Relaxed structures: amorphous Ti47La20Al18Nb15 oxide

A learned potential made each cell by melting and quenching, and DFT then relaxed it at 0 K.

A cell of the glass, with its volume free (Al6La7Nb5O64Ti16), relaxed in r2SCAN+rVV10:
98
Lattice="10.7726 0 0 0 10.7726 0 0 0 10.7726" pbc="T T T"
O 1.953 2.451 0.144
O 3.471 6.8 0.052
Ti 2.132 8.115 0.22
Al 1.547 0.715 0.482
O 10.085 3.871 0.472
O 3.934 4.176 0.613
O 5.152 1.829 0.703
O 9.071 9.238 0.691
O 4.085 9.129 1.102
O 1.297 9.603 1.087
O 10.579 0.891 1.242
O 1.399 5.041 1.236
Ti 8.373 7.645 1.193
O 6.55 8.058 1.246
Nb 4.307 0.259 1.451
O 10.137 6.965 1.632
O 7.935 2.178 1.74
Ti 10.327 9.964 1.745
La 6.192 3.865 1.886
Nb 3.277 5.492 1.913
O 2.707 0.82 2.026
Nb 10.207 5.189 1.991
O 5.035 6.086 2.279
O 2.367 7.269 2.312
O 8.287 5.159 2.565
O 5.569 10.748 2.869
Ti 8.734 1.491 3.163
O 8.148 7.767 3.25
O 8.929 10.435 3.219
O 10.762 8.892 3.37
O 5.014 2.577 3.485
O 3.142 4.499 3.479
La 5.343 8.324 3.456
O 0.178 5.165 3.632
Ti 1.749 8.383 3.64
O 10.056 2.476 3.945
O 3.144 9.462 4.049
Ti 7.772 6.051 4.229
Al 9.164 8.927 4.175
Ti 5.751 0.899 4.545
O 7.49 1.685 4.478
O 1.048 0.304 4.739
O 6.514 4.736 4.654
Ti 3.874 3.08 4.822
O 4.046 6.872 4.945
O 3.86 1.071 5.04
O 2.03 2.847 5.121
O 6.588 7.17 5.219
O 1.62 7.648 5.245
Ti 0.394 1.93 5.291
O 6.029 10.091 5.334
La 1.551 5.236 5.448
O 8.879 5.67 5.568
Ti 2.625 10.67 5.559
O 8.991 8.525 5.834
Ti 5.388 5.836 5.944
O 5.538 2.403 6.051
O 3.926 4.522 6.087
La 7.891 3.318 6.283
O 10.745 3.649 6.445
Al 3.297 7.682 6.354
O 9.96 1.136 6.501
Al 9.139 7.028 6.734
O 3.224 9.364 6.807
O 1.939 0.683 7.225
O 4.849 7.149 7.261
La 6.492 8.945 7.394
O 6.259 4.915 7.509
O 10.588 6.362 7.503
O 2.358 6.691 7.511
Ti 5.326 1.991 7.846
O 0.232 9.161 7.759
O 4.674 0.333 8.016
O 7.886 7.093 7.95
Nb 10.552 0.271 8.143
O 7.068 2.028 8.198
Ti 10.616 4.048 8.185
O 8.806 4.357 8.412
Ti 0.932 7.6 8.351
Ti 2.909 10.534 8.578
O 10.501 2.348 8.83
La 3.836 5.337 8.844
O 4.177 2.965 8.935
O 8.992 0.059 8.984
O 1.354 4.562 9.152
Nb 7.357 5.527 9.209
O 2.597 8.82 9.332
O 1.107 0.215 9.553
O 5.692 9.087 9.56
O 5.736 6.36 9.806
O 0.759 7.311 10.142
La 8.524 2.183 10.19
O 3.379 0.53 10.332
O 7.015 4.047 10.37
Al 3.72 2.494 10.584
O 8.315 6.494 10.556
Al 1.016 3.878 10.755
Ti 5.222 7.946 10.756

A cell of the glass, with its volume free (Al6La7Nb5O64Ti16), relaxed in r2SCAN+rVV10:
98
Lattice="10.6766 0 0 0 10.6766 0 0 0 10.6766" pbc="T T T"
O 5.012 2.406 0.209
La 2.492 4.839 0.213
Ti 8.509 0.692 0.259
Al 10.32 3.443 0.455
O 6.928 10.205 0.524
O 0.128 5.263 0.615
O 9.718 8.124 0.789
O 10.065 1.633 0.864
O 5.821 7.829 0.984
O 1.742 7.323 1.068
O 1.388 10.144 1.081
O 1.303 3.095 1.209
O 6.266 5.19 1.195
Ti 2.66 8.936 1.271
O 4.338 10.08 1.284
Ti 1.489 1.377 1.642
O 7.61 2.172 1.663
Nb 10.654 6.745 1.726
Nb 7.945 4.358 1.801
O 8.742 6.037 1.944
O 8.84 10.619 2.216
La 5.447 1.325 2.304
O 9.646 3.518 2.309
La 7.811 8.513 2.31
O 3.493 4.495 2.371
O 3.001 1.627 2.588
Nb 9.136 1.668 2.937
O 2.879 8.752 3.104
O 0.436 0.986 3.33
O 1.007 6.067 3.273
O 7.255 4.152 3.538
O 9.913 7.899 3.48
La 5.303 5.468 3.607
Ti 3.125 3.281 3.705
O 5.638 9.715 3.914
O 4.88 2.958 3.997
O 1.102 3.477 3.967
O 7.27 1.179 4.054
O 7.363 7.027 4.056
Al 4.123 8.906 4.351
La 0.95 9.36 4.422
O 9.446 2.252 4.749
Ti 0.877 5.166 4.785
O 4.336 7.272 4.89
O 3.038 4.807 4.977
Ti 8.875 7.147 5.023
O 8.322 9.515 5.025
O 9.734 5.557 5.07
Ti 0.673 2.154 5.2
Ti 6.689 10.532 5.195
O 2.521 1.855 5.298
O 3.191 9.92 5.407
La 7.301 3.067 5.657
Al 3.314 6.279 5.891
O 1.58 6.593 5.992
O 0.148 0.301 6.234
Al 3.592 0.76 6.183
O 5.401 1.015 6.155
O 5.612 4.563 6.199
O 10.219 8.329 6.207
O 0.546 3.537 6.443
Ti 9.286 9.999 6.531
O 7.676 6.901 6.646
O 7.936 0.767 6.719
O 6.282 9.518 6.956
O 4.143 6.217 7.451
O 8.531 3.548 7.737
Ti 0.767 7.171 7.716
O 2.407 8.468 7.679
O 3.117 0.891 7.868
Ti 10.268 4.058 7.939
Ti 5.051 4.6 7.875
Nb 7.026 8.038 7.881
Ti 6.511 0.816 7.988
O 10.227 5.862 7.954
O 5.954 2.628 8.121
O 8.53 9.244 8.119
O 3.615 3.656 8.755
Ti 3.416 7.473 8.798
O 0.142 8.362 8.944
O 6.47 4.957 9.05
O 1.969 6.336 8.953
O 5.427 7.987 9.042
La 1.433 10.347 9.051
O 5.273 0.174 9.217
Al 7.486 3.364 9.18
O 7.677 1.525 9.425
Nb 4.015 1.898 9.436
O 0.285 3.359 9.415
O 7.792 7.487 9.682
Al 9.283 8.555 9.776
O 9.596 10.316 10.034
O 3.297 8.87 10.116
O 4.307 6.117 10.171
O 2.518 1.366 10.404
Ti 6.042 6.386 10.459
O 8.519 3.876 10.577
Ti 5.345 9.404 10.644

A cell of the glass, with its volume free (Al6La7Nb5O64Ti16), relaxed in r2SCAN+rVV10:
98
Lattice="10.7356 0 0 0 10.7356 0 0 0 10.7356" pbc="T T T"
O 8.936 5.306 0.017
O 2.338 5.099 0.054
O 0.16 1.712 0.279
Ti 1.234 3.061 0.345
Ti 3.929 6.095 0.295
O 3.847 7.933 0.334
O 1.453 8.632 0.322
O 7.477 1.269 0.392
O 2.974 10.664 0.377
O 6.243 9.429 0.712
O 4.956 3.181 0.799
La 7.083 6.846 0.784
La 0.333 6.557 1.099
O 9.088 8.015 1.146
Ti 3.788 1.74 1.162
O 0.174 4.177 1.394
Ti 2.886 9.23 1.542
Al 9.075 4.215 1.589
O 10.085 10.362 1.607
O 7.204 4.449 1.685
O 2.162 2.239 1.838
Al 7.71 1.556 2.122
O 4.581 5.794 2.066
O 4.813 0.509 2.251
O 9.089 2.591 2.37
Nb 5.554 4.02 2.454
Nb 9.087 9.186 2.623
Ti 5.925 9.636 2.582
O 9.191 5.649 2.699
O 4.377 8.673 2.705
O 7.735 10.621 2.736
O 2.2 7.497 2.756
O 1.942 10.086 2.927
La 0.33 1.35 3.002
O 7.042 8.102 2.963
O 4.099 2.788 3.11
O 6.559 2.369 3.204
O 10.574 7.738 3.208
Ti 3.68 7.122 3.945
Ti 1.31 8.746 4.037
O 10.357 10.067 4.081
Nb 4.87 1.357 4.202
Ti 9.702 6.357 4.237
O 5.657 4.772 4.261
O 5.801 10.409 4.477
O 0.202 5.191 4.712
O 8.671 8.438 4.699
O 5.228 7.476 4.885
O 3.082 5.658 4.979
Ti 7.062 7.497 4.986
O 2.871 8.419 5.016
O 8.062 5.971 5.157
O 3.473 0.687 5.282
O 0.931 0.927 5.472
O 2.749 3.337 5.541
O 5.355 2.579 5.553
Ti 4.464 4.343 5.623
Al 9.796 9.456 5.639
Al 1.558 4.724 5.738
O 8.391 1.513 5.801
La 7.513 3.662 5.827
O 0.395 8.304 5.799
La 4.738 9.501 6.453
Nb 2.089 1.737 6.55
O 6.834 8.254 6.65
O 0.72 3.32 6.785
O 5.565 4.75 6.93
O 1.306 5.978 7.063
O 9.152 9.944 7.163
Ti 8.093 0.977 7.449
Al 0.42 7.52 7.433
O 3.956 1.489 7.633
O 9.394 7.402 7.602
O 7.055 2.437 7.867
O 9.074 4.474 7.876
O 3.186 4.168 8.011
Al 10.268 3.158 8.096
Ti 7.982 8.679 8.134
O 6.677 10.371 8.098
O 1.601 0.922 8.277
O 9.571 1.6 8.427
O 1.147 8.767 8.442
O 3.709 9.624 8.63
Nb 1.897 5.16 8.769
La 5.276 3.332 9.022
Ti 9.121 5.949 8.976
O 3.046 6.752 9
Ti 3.34 0.74 9.143
O 7.627 7.122 9.226
O 0.19 6.424 9.317
O 0.627 3.765 9.35
Ti 2.613 8.437 9.508
O 8.362 9.699 9.685
La 10.549 10.508 9.85
O 5.094 0.969 10.001
O 2.953 2.344 10.191
O 5.351 5.571 10.173
Ti 6.687 10.708 10.188

A cell of the glass, with its volume free (Al6La7Nb5O64Ti16), relaxed in r2SCAN+rVV10:
98
Lattice="10.7178 0 0 0 10.7178 0 0 0 10.7178" pbc="T T T"
La 5.114 7.152 0.048
Nb 0.451 0.287 0.081
La 8.224 2.044 0.205
O 5.826 1.006 0.323
O 3.976 3.152 0.652
O 1.717 4.474 0.7
O 6.417 3.491 0.807
O 7.475 6.272 0.812
Al 3.334 10.225 0.801
Al 8.316 9.36 1.103
O 10.288 1.348 1.27
O 2.674 6.842 1.255
O 4.385 8.933 1.324
O 1.624 10.112 1.267
O 7.828 0.177 1.747
Ti 4.97 1.959 1.694
O 5.144 5.536 1.811
O 3.69 0.716 2.049
Ti 6.849 5.006 1.974
O 8.654 3.836 2.113
O 8.919 8.388 2.376
La 2.872 4.962 2.758
O 0.769 3.308 2.901
O 6.085 1.855 3.222
Al 7.227 0.479 3.349
O 3.906 2.947 3.36
Nb 9.752 3.249 3.486
La 3.802 8.532 3.457
La 2.004 1.477 3.784
O 8.613 1.674 3.8
O 5.798 9.928 3.817
O 6.812 5.216 3.856
Al 9.251 8.808 3.979
O 4.309 6.452 4.221
O 10.527 10.038 4.417
O 2.522 10.081 4.622
O 8.115 10.097 4.569
Ti 5.046 2.481 4.833
O 9.58 4.683 4.756
O 1.269 7.667 4.759
Al 9.428 0.654 5.029
O 1.62 4.981 5.009
O 10.666 2.009 5.111
Ti 5.751 5.873 5.165
O 9.393 7.59 5.256
O 6.673 7.706 5.331
O 3.638 1.763 5.641
O 4.998 4.127 5.622
Ti 0.437 6.212 5.577
Ti 1.218 9.372 5.553
Nb 6.252 9.606 5.638
O 6.265 0.957 5.743
O 4.551 9.182 6.198
Ti 8.581 4.424 6.333
O 7.433 3.067 6.357
O 7.235 5.715 6.586
O 0.804 0.128 6.739
O 8.885 0.939 6.74
Ti 8.176 7.364 6.68
O 4.485 6.43 6.935
La 2.993 4.523 7.015
O 9.584 5.991 7.074
O 2.247 8.779 7.118
O 7.597 9.194 7.12
O 1.235 6.322 7.213
Nb 10.699 1.781 7.386
O 9.923 3.601 7.402
Nb 7.102 1.486 7.516
O 1.698 2.444 7.461
Ti 3.98 7.946 7.663
La 3.085 0.576 7.863
O 5.502 0.473 8.029
O 10.061 8.702 7.963
Ti 10.562 5.281 8.609
Ti 1.108 8.247 8.584
O 3.942 2.943 8.799
O 8.073 7.32 8.793
O 5.271 8.595 8.761
O 6.742 2.725 8.907
Ti 8.559 9.161 8.92
O 1.417 4.419 8.981
O 7.711 0.268 9.057
O 10.259 1.364 9.169
O 2.874 7.467 9.188
O 1.341 9.815 9.344
O 6.256 5.281 9.422
O 9.185 4.79 9.675
O 0.441 6.77 9.72
Ti 5.8 10.329 9.714
Al 7.857 5.903 9.842
Ti 5.308 3.81 9.892
O 3.755 5.176 9.905
O 3.92 10.491 9.91
Ti 2.518 3.275 10.172
O 1.882 1.599 10.306
Ti 2.12 6.059 10.472
O 9.575 9.699 10.537
O 7.065 9.041 10.554

A cell of the glass, with its volume free (Al7La6Nb5O64Ti16), relaxed in r2SCAN+rVV10:
98
Lattice="10.7968 0 0 0 10.7968 0 0 0 10.7968" pbc="T T T"
Ti 10.572 2.006 0.154
O 10.017 6.682 0.201
Al 4.919 4.743 0.454
O 6.661 4.321 0.627
Ti 5.356 0.57 0.712
O 3.112 4.603 0.692
O 3.872 7.938 0.668
O 3.576 2.031 0.927
O 6.905 7.399 1.021
O 6.467 10.035 1.018
O 9.355 8.92 1.232
O 9.133 2.025 1.278
Ti 7.345 2.743 1.269
O 1.114 8.525 1.272
O 3.753 10.433 1.542
O 0.877 1.274 1.603
Al 5.274 7.434 1.604
Al 7.649 8.882 1.589
O 0.889 5.711 1.717
O 4.816 5.783 2.05
Ti 10.333 7.097 2.003
Ti 2.619 1.069 2.131
Ti 2.645 8.846 2.066
O 6.054 1.714 2.219
Ti 2.726 5.611 2.274
La 10.155 10.632 2.821
O 9.195 6.047 2.888
O 7.507 3.5 3.052
O 2.788 7.301 3.091
O 5.21 8.364 3.102
O 1.928 10.182 3.188
O 7.771 9.255 3.344
O 10.581 8.28 3.569
O 2.881 4.675 3.737
O 2.851 1.852 3.791
Al 8.496 4.733 3.851
O 8.426 1.129 4.011
Ti 6.504 2.146 4.092
Ti 6.202 9.45 4.204
O 5.747 0.377 4.513
O 5.123 3.323 4.478
O 9.73 3.699 4.58
La 5.098 6.159 4.69
O 0.142 0.927 4.89
Ti 3.344 3.245 4.928
O 7.267 5.41 4.972
Nb 9.449 1.996 5.303
Nb 10.595 7.85 5.382
La 2.442 10.739 5.397
O 7.415 2.776 5.707
O 0.737 6.254 5.741
O 5.644 8.403 5.687
O 1.678 3.743 6.026
O 8.933 8.189 6.12
O 0.973 8.987 6.077
O 3.8 4.935 6.247
O 3.342 1.969 6.347
Ti 7.341 4.455 6.697
O 8.951 1.253 7.025
O 9.082 4.876 6.972
Nb 1.762 5.342 7.054
O 4.078 10.31 7.18
Al 5.453 9.19 7.261
O 5.552 3.306 7.37
Ti 2.022 2.401 7.547
O 6.169 5.774 7.497
O 1.487 0.519 7.558
O 0.15 2.652 7.59
Al 8.451 8.962 7.634
O 6.996 9.933 7.577
O 3.069 6.556 7.881
O 9.867 9.91 8.067
Nb 4.665 4.685 8.158
Ti 10.44 0.814 8.257
La 6.84 1.514 8.365
O 2.694 4.018 8.431
O 0.446 5.238 8.413
O 7.725 3.743 8.532
Ti 9.635 3.821 8.454
O 4.937 8.279 8.652
Ti 3.271 10.767 8.793
O 8.6 7.855 8.957
O 2.717 1.724 9.223
O 9.404 2.026 9.39
O 2.475 9.21 9.413
Nb 3.511 7.527 9.56
O 4.808 0.217 9.694
O 4.667 3.563 9.821
O 4.899 5.997 9.91
La 7.673 6.087 9.917
La 10.783 8.715 9.94
O 0.215 0.388 10.064
O 1.713 6.715 10.074
O 9.608 4.509 10.16
Al 2.939 3.106 10.383
O 1.055 3.384 10.588
Ti 0.558 5.351 10.56
O 6.713 1.665 10.661

A cell of the glass, with its volume free (Al6La7Nb5O64Ti16), relaxed in r2SCAN+rVV10:
98
Lattice="10.9035 0 0 0 10.9035 0 0 0 10.9035" pbc="T T T"
O 8.367 8.899 0.026
Al 6.629 1.42 0.075
O 4.799 1.574 0.063
Ti 9.214 2.753 0.085
O 5.477 5.613 0.129
O 8.306 6.017 0.146
Ti 9.554 7.343 0.167
O 6.815 3.314 0.251
O 2.337 0.979 0.633
O 0.225 6.229 0.687
O 3.093 8.919 0.804
Ti 6.968 4.996 0.889
O 3.64 3.697 0.983
La 3.296 5.887 1.24
O 10.577 10.633 1.168
O 5.754 9.328 1.26
Al 3.627 1.98 1.442
Ti 0.739 1.138 1.497
O 8.841 3.506 1.746
O 6.801 0.866 1.843
O 9.804 7.938 1.906
Ti 4.079 9.216 2.174
La 8.512 10.011 2.413
O 4.222 0.458 2.474
Nb 0.091 6.523 2.519
O 0.248 2.595 2.57
O 1.488 5.083 2.727
O 6.526 5.305 2.712
O 4.551 7.41 2.759
O 2.729 2.252 3.118
O 7.326 8.004 3.129
O 1.134 0.241 3.257
O 1.27 7.735 3.322
Ti 5.851 0.9 3.358
Ti 9.452 2.888 3.408
O 9.641 5.657 3.455
O 5.596 2.649 3.634
O 3.074 9.64 3.745
O 9.042 1.214 3.821
Ti 1.473 3.631 3.828
Nb 6.089 7.004 3.865
Al 6.401 4.093 4.019
Ti 0.895 9.442 3.987
Ti 2.818 0.62 4.083
O 10.032 9.54 4.257
O 6.559 10.41 4.357
O 8.049 3.779 4.481
O 10.693 3.671 4.737
O 5.376 5.223 4.947
O 2.618 4.303 5.019
O 4.465 0.576 5.11
Nb 9.167 5.324 5.312
O 7.636 6.351 5.354
O 5.431 8.018 5.365
O 1.359 10.099 5.628
O 2.283 1.628 5.839
Al 4.069 4.573 5.889
Ti 5.389 9.847 5.874
La 9.61 0.273 6.036
O 10.413 6.509 6.082
O 4.819 3.144 6.603
Ti 4.068 1.57 6.711
O 7.616 1.692 6.8
O 9.134 4.153 6.889
O 3.669 9.278 6.893
O 6.764 9.607 6.98
Ti 1.913 9.257 7.205
O 3.685 5.527 7.324
O 10.591 9.167 7.269
Al 1.569 2.122 7.4
La 6.175 6.985 7.509
O 5.093 0.343 7.577
O 1.355 3.864 7.639
O 10.776 1.844 7.671
O 1.634 7.448 7.748
Nb 10.202 7.427 7.849
Ti 7.634 3.276 7.925
Ti 6.999 0.409 8.07
Al 10.446 3.793 8.055
O 6.523 4.649 8.126
O 8.422 7.274 8.064
Nb 1.986 5.653 8.241
O 8.675 10.721 8.239
O 3.051 1.833 8.341
O 10.875 5.569 8.567
O 1.726 10.29 8.677
O 6.655 2.103 9.046
O 9.091 3.446 9.222
O 5.544 8.158 9.411
La 4.739 3.671 9.686
O 10.551 8.086 9.696
La 10.367 10.603 9.702
La 3.735 10.654 9.811
O 2.736 5.456 9.862
O 6.377 10.726 9.929
Ti 6.56 9.015 10.59
O 8.457 1.155 10.853
O 10.882 2.094 10.863
